Relaxed point defects in Bi2TiTeO8 (P-1)

Each is one defect in a periodic cell, named by the atoms that it adds and removes. Nearby atoms may have rearranged, and its site needn't be the most stable one. Unless it was free, the lattice is the bulk crystal's, which may come from another functional.

One interstitial H atom (Bi12HO48Te6Ti6, charge +1), loosely relaxed in r2SCAN:
73
Lattice="4.5669 -7.2766 5.3619 -4.5678 -7.3106 -5.4087 2.7611 -0.0333 -10.6311" pbc="T T T"
Te 0.487 -3.73 -13.295
O -0.446 -7.246 -12.337
O 0.789 -9.617 -11.796
O 0.775 -4.752 -11.699
Ti -0.19 -10.934 -10.751
Ti -0.173 -6.141 -10.669
O 1.542 -11.706 -10.457
O 1.543 -6.893 -10.415
O 1.544 -2 -10.404
O -1.157 -7.502 -9.606
Bi 2.464 -13.349 -9.427
Bi 2.447 -3.658 -9.357
Bi 2.437 -8.523 -9.333
O 0.059 -9.883 -9.051
O 0.042 -5.005 -9.014
O 3.295 -11.764 -8.183
O 3.304 -6.889 -8.193
O 3.316 -2.017 -8.207
Te -0.878 -8.566 -8.016
Te -0.864 -3.636 -8.012
O 0.816 -12.595 -7.893
O 0.879 -7.798 -7.767
O 0.899 -2.908 -7.767
O 4.112 -9.643 -6.974
O -1.827 -7.197 -7.044
O 4.107 -4.764 -6.981
Bi 1.659 -11.107 -6.578
Bi 1.73 -6.133 -6.622
Bi 1.766 -1.25 -6.64
O -0.596 -9.625 -6.42
O 5.351 -7.158 -6.368
O -0.626 -4.688 -6.411
O 2.587 -12.75 -5.556
O 2.63 -7.77 -5.566
O 2.644 -2.858 -5.559
Ti -1.569 -6.073 -5.371
Ti 4.359 -8.545 -5.331
O 0.064 -11.986 -5.2
O 0.167 -6.832 -5.133
O 0.188 -1.893 -5.118
O 3.32 -5.04 -4.37
O 3.418 -9.893 -4.257
O -2.554 -7.475 -4.338
Bi 1.07 -8.484 -4.106
Bi 1.071 -3.57 -4.076
Bi 1.236 -13.415 -3.892
O -1.32 -9.877 -3.761
O -1.336 -5.012 -3.69
O 4.591 -7.421 -3.629
O 1.921 -11.637 -2.917
O 1.911 -6.882 -2.901
O 1.923 -1.993 -2.859
Te -2.26 -8.518 -2.753
Te 3.624 -6.023 -2.779
O -0.52 -12.6 -2.49
O -0.502 -7.773 -2.499
O -0.528 -2.893 -2.468
O 2.788 -9.553 -1.65
O 2.677 -4.721 -1.74
Bi 0.289 -10.973 -1.322
Bi 0.359 -6.165 -1.294
Bi 0.315 -1.288 -1.264
O 3.894 -6.968 -1.016
H 4.033 -6.154 -0.438
O 1.239 -12.621 -0.282
O 1.238 -7.805 -0.231
O 1.228 -2.945 -0.24
Ti 2.962 -3.666 0.034
Ti 2.935 -8.613 0.088
O 2.022 -9.934 1.072
O 1.985 -5.054 1.051
O 3.254 -7.402 1.65
Te 2.302 -6.074 2.666

One interstitial H atom (Bi12HO48Te6Ti6, charge -1), loosely relaxed in r2SCAN:
73
Lattice="4.5669 -7.2766 5.3619 -4.5678 -7.3106 -5.4087 2.7611 -0.0333 -10.6311" pbc="T T T"
O -0.919 -6.874 -12.32
O 0.748 -4.7 -11.715
O 0.819 -9.732 -11.632
Ti -0.321 -6.107 -10.811
O 1.478 -6.921 -10.566
O 1.543 -1.978 -10.394
O 1.518 -11.833 -10.348
O -1.199 -7.555 -9.741
Bi 2.416 -8.464 -9.406
Bi 2.369 -3.658 -9.357
Bi 2.455 -13.411 -9.211
O 0.031 -9.888 -8.959
O 0.026 -4.974 -8.961
O 3.236 -11.639 -8.201
O 3.296 -6.872 -8.201
Te -0.917 -8.477 -8.065
O 3.251 -2.131 -8.125
Te 5.028 -10.962 -7.948
Te 5.067 -6.125 -7.927
O 0.867 -7.744 -7.813
O 0.831 -2.861 -7.769
O 0.897 -12.637 -7.718
O -1.785 -6.998 -7.239
O 4.103 -9.607 -6.936
O 4.106 -4.827 -6.896
Bi 1.708 -6.096 -6.651
Bi 1.663 -10.921 -6.618
Bi 1.766 -1.322 -6.539
O -0.758 -9.413 -6.364
O -0.622 -4.629 -6.38
O 5.379 -7.175 -6.349
O 2.684 -7.677 -5.576
O 2.607 -3.007 -5.498
O 2.603 -12.367 -5.385
Ti -1.555 -5.977 -5.432
Ti 4.356 -8.504 -5.306
H -1.802 -8.383 -5.314
O 0.13 -11.671 -5.155
Ti 4.383 -3.734 -5.222
O 0.197 -6.77 -5.106
O 0.157 -2.024 -5.045
O -2.368 -7.721 -4.838
O 3.381 -9.806 -4.218
O 3.404 -5.056 -4.164
Bi 1.102 -8.48 -4.103
Bi 1.092 -13.259 -4.031
Bi 1.105 -3.629 -3.975
O -1.316 -9.987 -3.695
O -1.422 -5.081 -3.662
O 4.722 -7.378 -3.624
O 2.012 -6.92 -2.877
O 1.897 -1.961 -2.859
O 1.869 -11.62 -2.832
Te 3.662 -10.901 -2.653
Te -2.206 -8.641 -2.646
Te 3.712 -6.112 -2.596
O -0.523 -12.586 -2.45
O -0.199 -8.001 -2.396
O -0.543 -2.902 -2.448
O 2.729 -9.578 -1.612
O 2.742 -4.776 -1.617
Bi 0.34 -6.216 -1.346
Bi 0.28 -1.26 -1.263
Bi 0.306 -11.007 -1.191
O 3.998 -7.145 -0.997
O 1.229 -12.671 -0.185
O 1.188 -2.953 -0.231
O 1.293 -7.703 -0.138
Ti 3.023 -8.519 0.031
Ti 2.918 -3.712 0.067
O 2.013 -9.905 1.076
O 2.013 -5.057 1.102
O 3.288 -7.409 1.722

One interstitial H atom (Bi12HO48Te6Ti6, atomic moments summing to 0.9 μB), loosely relaxed in r2SCAN:
73
Lattice="4.5669 -7.2766 5.3619 -4.5678 -7.3106 -5.4087 2.7611 -0.0333 -10.6311" pbc="T T T"
Te 0.515 -8.638 -13.233
O -0.511 -7.132 -12.353
O 0.767 -4.721 -11.725
O 0.806 -9.616 -11.58
Ti -0.214 -6.128 -10.716
O 1.527 -11.772 -10.407
O 1.549 -6.846 -10.425
O 1.523 -1.997 -10.413
O -1.144 -7.522 -9.665
Bi 2.441 -8.496 -9.37
Bi 2.412 -3.635 -9.354
Bi 2.406 -13.37 -9.339
O 0.028 -4.968 -9.014
O 0.021 -9.911 -8.932
O 3.268 -11.719 -8.195
O 3.31 -6.886 -8.18
O 3.24 -2.047 -8.137
Te 5.032 -10.97 -7.956
Te -0.902 -8.505 -8.013
O 0.882 -12.646 -7.775
O 0.874 -7.769 -7.774
O 0.816 -2.848 -7.796
O -1.818 -7.086 -7.123
O 4.09 -9.624 -6.957
O 4.126 -4.779 -6.922
Bi 1.704 -10.994 -6.607
Bi 1.725 -6.116 -6.642
Bi 1.698 -1.295 -6.57
O -0.613 -4.64 -6.428
O -0.729 -9.443 -6.317
O 5.356 -7.16 -6.342
O 2.639 -7.717 -5.556
O 2.612 -12.605 -5.54
O 2.608 -2.951 -5.523
Ti -1.538 -5.943 -5.435
Ti 4.346 -8.509 -5.311
Ti 4.349 -3.701 -5.231
O 0.159 -11.723 -5.149
H -1.904 -8.337 -5.134
O 0.186 -6.761 -5.12
O 0.151 -2.016 -5.079
O -2.389 -7.654 -4.611
O 3.341 -9.86 -4.273
O 3.393 -5.051 -4.198
Bi 1.09 -13.335 -4.057
Bi 1.06 -8.435 -4.072
Bi 1.102 -3.617 -3.996
O -1.262 -9.986 -3.654
O -1.379 -5.027 -3.696
O 4.654 -7.403 -3.636
O 1.892 -11.686 -2.886
O 1.944 -6.865 -2.859
O 1.903 -1.962 -2.855
Te 3.647 -10.902 -2.688
Te 3.685 -6.098 -2.606
O -0.506 -12.631 -2.468
O -0.533 -2.903 -2.454
O -0.432 -7.772 -2.434
O 2.694 -9.599 -1.649
O 2.75 -4.75 -1.617
Bi 0.315 -11.006 -1.287
Bi 0.354 -6.125 -1.27
Bi 0.27 -1.271 -1.285
O 3.969 -7.154 -1.019
O 1.234 -12.641 -0.218
O 1.252 -7.752 -0.195
O 1.221 -2.903 -0.194
Ti 2.986 -8.524 0.029
Ti 2.967 -3.682 0.089
O 2 -9.9 1.072
O 2.005 -5.054 1.092
O 3.26 -7.419 1.699
Te 2.304 -6.084 2.694

One interstitial H atom (Bi12HO48Te6Ti6, charge +1), loosely relaxed in HSE06:
73
Lattice="4.5669 -7.2766 5.3619 -4.5678 -7.3106 -5.4087 2.7611 -0.0333 -10.6311" pbc="T T T"
Te 0.489 -3.735 -13.29
O -0.442 -7.272 -12.315
O 0.783 -9.642 -11.821
O 0.774 -4.783 -11.723
Ti -0.189 -10.935 -10.758
Ti -0.176 -6.143 -10.667
O 1.544 -11.699 -10.455
O 1.539 -6.891 -10.414
O 1.547 -1.994 -10.403
O -1.156 -7.474 -9.582
Bi 2.469 -13.327 -9.422
Bi 2.45 -3.641 -9.363
Bi 2.433 -8.5 -9.333
O 0.05 -9.856 -9.077
O 0.032 -4.982 -9.042
O 3.3 -11.756 -8.189
O 3.306 -6.881 -8.2
O 3.322 -2.019 -8.211
Te -0.879 -8.563 -8.018
Te -0.866 -3.642 -8.013
O 0.812 -12.588 -7.89
O 0.873 -7.798 -7.765
O 0.897 -2.919 -7.763
O -1.82 -7.226 -7.015
O 4.118 -4.788 -6.956
O 4.127 -9.668 -6.944
Bi 1.657 -11.12 -6.578
Bi 1.73 -6.155 -6.621
Bi 1.765 -1.274 -6.645
O -0.598 -9.643 -6.444
O 5.343 -7.181 -6.39
O -0.633 -4.718 -6.438
O 2.589 -12.748 -5.563
O 2.632 -7.777 -5.569
O 2.644 -2.863 -5.563
Ti -1.569 -6.076 -5.372
Ti 4.363 -8.545 -5.328
O 0.072 -11.963 -5.196
O 0.169 -6.825 -5.126
O 0.185 -1.892 -5.115
O -2.55 -7.452 -4.313
O 3.325 -5.014 -4.348
O 3.425 -9.865 -4.229
Bi 1.079 -8.462 -4.102
Bi 1.073 -3.55 -4.077
Bi 1.229 -13.385 -3.914
O -1.329 -9.85 -3.784
O -1.345 -4.989 -3.715
O 4.586 -7.395 -3.647
O 1.925 -11.634 -2.923
O 1.92 -6.876 -2.902
O 1.929 -1.992 -2.865
Te -2.262 -8.515 -2.752
Te 3.628 -6.015 -2.779
O -0.525 -12.608 -2.484
O -0.507 -7.778 -2.491
O -0.53 -2.903 -2.459
O 2.688 -4.737 -1.72
O 2.802 -9.578 -1.624
Bi 0.288 -10.997 -1.323
Bi 0.354 -6.19 -1.291
Bi 0.313 -1.306 -1.27
O 3.896 -6.975 -1.033
H 3.997 -6.185 -0.451
O 1.239 -12.626 -0.28
O 1.237 -7.816 -0.234
O 1.233 -2.946 -0.242
Ti 2.965 -3.659 0.036
Ti 2.928 -8.627 0.097
O 2.029 -9.912 1.1
O 1.999 -5.027 1.077
O 3.239 -7.387 1.629
Te 2.301 -6.079 2.665

One interstitial H atom (Bi12HO48Te6Ti6, atomic moments summing to 0.9 μB), loosely relaxed in HSE06:
73
Lattice="4.5669 -7.2766 5.3619 -4.5678 -7.3106 -5.4087 2.7611 -0.0333 -10.6311" pbc="T T T"
Te 0.511 -8.642 -13.228
O -0.517 -7.165 -12.312
O 0.757 -4.75 -11.752
O 0.794 -9.645 -11.607
Ti -0.216 -6.133 -10.716
O 1.529 -11.768 -10.406
O 1.547 -6.844 -10.425
O 1.523 -1.989 -10.408
O -1.14 -7.501 -9.64
Bi 2.445 -8.474 -9.37
Bi 2.411 -3.618 -9.357
Bi 2.408 -13.343 -9.341
O 0.017 -9.89 -8.964
O 0.016 -4.949 -9.034
O 3.272 -11.716 -8.2
O 3.316 -6.885 -8.19
O 3.243 -2.064 -8.129
Te 5.032 -10.97 -7.956
Te -0.9 -8.51 -8.015
O 0.88 -12.647 -7.77
O 0.872 -7.775 -7.773
O 0.813 -2.854 -7.786
O -1.803 -7.106 -7.101
O 4.099 -9.647 -6.932
O 4.134 -4.807 -6.897
Bi 1.7 -11.012 -6.604
Bi 1.722 -6.14 -6.645
Bi 1.704 -1.318 -6.569
O -0.719 -9.475 -6.35
O 5.35 -7.188 -6.373
O -0.623 -4.659 -6.448
O 2.644 -7.72 -5.56
O 2.612 -12.608 -5.541
O 2.61 -2.962 -5.52
Ti -1.538 -5.936 -5.441
Ti 4.346 -8.507 -5.312
Ti 4.35 -3.708 -5.226
O 0.161 -11.721 -5.141
H -1.939 -8.306 -5.11
O 0.187 -6.753 -5.121
O 0.149 -2.012 -5.076
O -2.397 -7.621 -4.602
O 3.35 -9.832 -4.247
O 3.405 -5.03 -4.174
Bi 1.096 -13.315 -4.054
Bi 1.058 -8.413 -4.075
Bi 1.102 -3.598 -3.997
O -1.274 -9.964 -3.682
O 4.646 -7.379 -3.659
O -1.395 -5.005 -3.72
O 1.897 -11.679 -2.892
O 1.953 -6.865 -2.866
O 1.909 -1.962 -2.862
Te 3.648 -10.899 -2.689
Te 3.688 -6.099 -2.603
O -0.513 -12.632 -2.464
O -0.432 -7.77 -2.432
O -0.54 -2.907 -2.447
O 2.706 -9.618 -1.626
O 2.763 -4.774 -1.592
Bi 0.314 -11.025 -1.29
Bi 0.356 -6.143 -1.274
Bi 0.268 -1.294 -1.284
O 3.969 -7.179 -1.042
O 1.237 -12.631 -0.225
O 1.256 -7.757 -0.199
O 1.224 -2.904 -0.195
Ti 2.989 -8.524 0.029
Ti 2.972 -3.676 0.092
O 2.006 -9.874 1.098
O 2.011 -5.029 1.113
O 3.251 -7.396 1.672
Te 2.304 -6.082 2.69

One interstitial H atom (Bi12HO48Te6Ti6, charge -1), loosely relaxed in HSE06:
73
Lattice="4.5669 -7.2766 5.3619 -4.5678 -7.3106 -5.4087 2.7611 -0.0333 -10.6311" pbc="T T T"
O -0.921 -6.891 -12.287
O 0.805 -9.758 -11.662
O 0.745 -4.722 -11.739
Ti -0.327 -6.118 -10.823
O 1.482 -6.929 -10.571
O 1.543 -1.975 -10.388
O 1.516 -11.831 -10.347
O -1.194 -7.539 -9.715
Bi 2.419 -8.444 -9.407
Bi 2.359 -3.648 -9.355
Bi 2.451 -13.379 -9.207
O 0.027 -9.872 -8.982
O 0.01 -4.952 -8.983
O 3.244 -11.638 -8.197
O 3.305 -6.872 -8.211
Te -0.915 -8.482 -8.064
O 3.263 -2.145 -8.123
Te 5.032 -10.962 -7.946
O 0.867 -7.751 -7.811
O 0.83 -2.866 -7.762
O 0.892 -12.634 -7.713
O -1.771 -7.02 -7.213
O 4.113 -9.629 -6.912
O 4.115 -4.852 -6.875
Bi 1.708 -6.12 -6.655
Bi 1.661 -10.935 -6.609
Bi 1.772 -1.339 -6.546
O -0.762 -9.435 -6.382
O 5.374 -7.201 -6.375
O -0.635 -4.644 -6.399
O 2.692 -7.678 -5.581
O 2.614 -3.005 -5.499
O 2.592 -12.371 -5.391
Ti -1.554 -5.975 -5.436
Ti 4.357 -8.504 -5.309
H -1.814 -8.354 -5.295
Ti 4.381 -3.74 -5.22
O 0.124 -11.668 -5.144
O 0.204 -6.762 -5.112
O 0.156 -2.014 -5.046
O -2.362 -7.701 -4.819
O 3.387 -9.781 -4.195
Bi 1.101 -8.456 -4.105
O 3.417 -5.033 -4.142
Bi 1.098 -13.237 -4.024
Bi 1.101 -3.604 -3.986
O -1.332 -9.977 -3.709
O -1.432 -5.055 -3.685
O 4.717 -7.356 -3.645
O 2.018 -6.917 -2.887
O 1.903 -1.964 -2.862
O 1.872 -11.61 -2.834
Te 3.662 -10.897 -2.653
Te -2.209 -8.661 -2.647
Te 3.715 -6.114 -2.596
O -0.531 -12.584 -2.442
O -0.215 -7.989 -2.413
O -0.544 -2.902 -2.441
O 2.74 -9.59 -1.594
O 2.754 -4.8 -1.594
Bi 0.341 -6.236 -1.35
Bi 0.285 -1.284 -1.257
Bi 0.306 -11.032 -1.188
O 3.997 -7.167 -1.021
O 1.232 -12.668 -0.186
O 1.189 -2.957 -0.223
O 1.294 -7.709 -0.148
Ti 3.024 -8.521 0.031
Ti 2.916 -3.718 0.065
O 2.021 -9.878 1.103
O 2.015 -5.035 1.124
O 3.282 -7.384 1.696
Te 2.307 -6.093 2.702
